Relaxed structures: P4/mmm NbIr(101) on R3m NiS(10-11)

2 cells of NbIr(101) on 1 of NiS(10-11), with [11-1] along [01-1-1]; the film is strained by +2.5% and −1.3% in the plane and −0.5% along its normal. The learned potential PET-MAD placed the film on the substrate, for up to three pairs of terminations. DFT then relaxed up to 6 Å on each side of the interface, with the rest of the substrate held and the rest of the film rigid, and the same atoms of each slab alone.

The interface (12 Ir, 12 Nb, 12 Ni and 12 S atoms), relaxed in r2SCAN+rVV10:
48
Lattice="5.5662 0 0 2.492 4.9771 0 0 0 38.4" pbc="T T F"
S 3.323 0.332 7.358
S 6.266 2.148 7.361
Ni 2.624 2.098 8.34
Ni 4.999 3.562 8.339
Ni 4.888 1.089 8.785
S 2.996 4.151 9.118
S 3.109 1.047 10.285
S 5.725 2.662 10.284
Ni 2.255 3.002 10.976
Ni 4.359 4.3 10.973
Ni 4.359 1.95 11.874
S 5.534 0.052 12.14
S 2.446 2.019 13.165
S 5.165 3.686 13.174
Ni 1.299 0.278 13.938
Ni 7.249 3.932 13.944
Ni 3.81 2.889 14.753
S 4.92 0.934 14.993
S 1.846 2.966 16.116
S 4.695 4.683 16.109
Ni 0.77 1.182 16.718
Ni 6.699 4.832 17.013
Ni 3.377 3.756 17.534
S 4.554 1.893 17.87
Nb 0.949 1.023 19.336
Nb 5.08 3.608 19.519
Ir 3.595 0.995 19.784
Ir 2.14 3.485 19.783
Ir 5.899 2.354 21.758
Ir 4.36 4.893 21.776
Nb 3.145 2.41 21.993
Nb 7.172 4.885 21.984
Nb 1.708 1.513 24.192
Ir 4.491 1.513 24.192
Ir 2.954 4.002 24.192
Nb 5.737 4.002 24.192
Ir 3.066 0.633 26.474
Nb 5.849 0.633 26.474
Nb 4.312 3.122 26.474
Ir 7.095 3.122 26.474
Nb 2.918 2.253 28.668
Nb 6.947 4.741 28.668
Ir 5.73 2.272 28.925
Ir 4.193 4.76 28.925
Ir 3.68 1.014 30.91
Ir 2.143 3.503 30.91
Nb 0.894 1.006 31.117
Nb 4.923 3.495 31.117

The slab of R3m NiS(10-11) alone (12 Ni and 12 S atoms), relaxed in r2SCAN+rVV10:
24
Lattice="5.5662 0 0 2.492 4.9771 0 0 0 24" pbc="T T F"
S 3.323 0.332 6.679
S 6.266 2.148 6.681
Ni 2.624 2.098 7.66
Ni 4.999 3.562 7.659
Ni 4.888 1.089 8.105
S 2.996 4.151 8.439
S 3.109 1.047 9.605
S 5.725 2.662 9.605
Ni 2.255 3.002 10.296
Ni 4.359 4.3 10.294
Ni 4.359 1.95 11.194
S 5.534 0.052 11.461
S 2.466 1.999 12.516
S 5.164 3.665 12.516
Ni 1.292 0.26 13.252
Ni 7.245 3.938 13.251
Ni 3.805 2.849 14.081
S 4.996 0.922 14.317
S 1.896 2.809 15.532
S 4.696 4.539 15.532
Ni 0.742 1.072 16.074
Ni 6.766 4.793 16.074
Ni 3.539 3.281 16.73
S 4.608 1.549 17.347

The strained slab of P4/mmm NbIr(101) alone (12 Ir and 12 Nb atoms), relaxed in r2SCAN+rVV10:
24
Lattice="5.5662 0 0 2.492 4.9771 0 0 0 25.6" pbc="T T F"
Nb 1.269 1.258 6.981
Nb 5.298 3.747 6.981
Ir 4.052 1.258 7.249
Ir 2.515 3.747 7.249
Ir 5.993 2.457 9.231
Ir 4.456 4.946 9.231
Nb 3.229 2.469 9.457
Nb 7.258 4.957 9.457
Nb 1.809 1.591 11.661
Ir 4.592 1.591 11.661
Ir 3.055 4.079 11.661
Nb 5.838 4.079 11.661
Nb 0.384 0.711 13.942
Ir 3.167 0.711 13.942
Ir 1.63 3.199 13.942
Nb 4.413 3.199 13.942
Nb 3.019 2.331 16.136
Nb 7.048 4.819 16.136
Ir 5.831 2.35 16.393
Ir 4.294 4.838 16.393
Ir 3.781 1.092 18.379
Ir 2.244 3.581 18.379
Nb 0.995 1.084 18.585
Nb 5.024 3.573 18.585
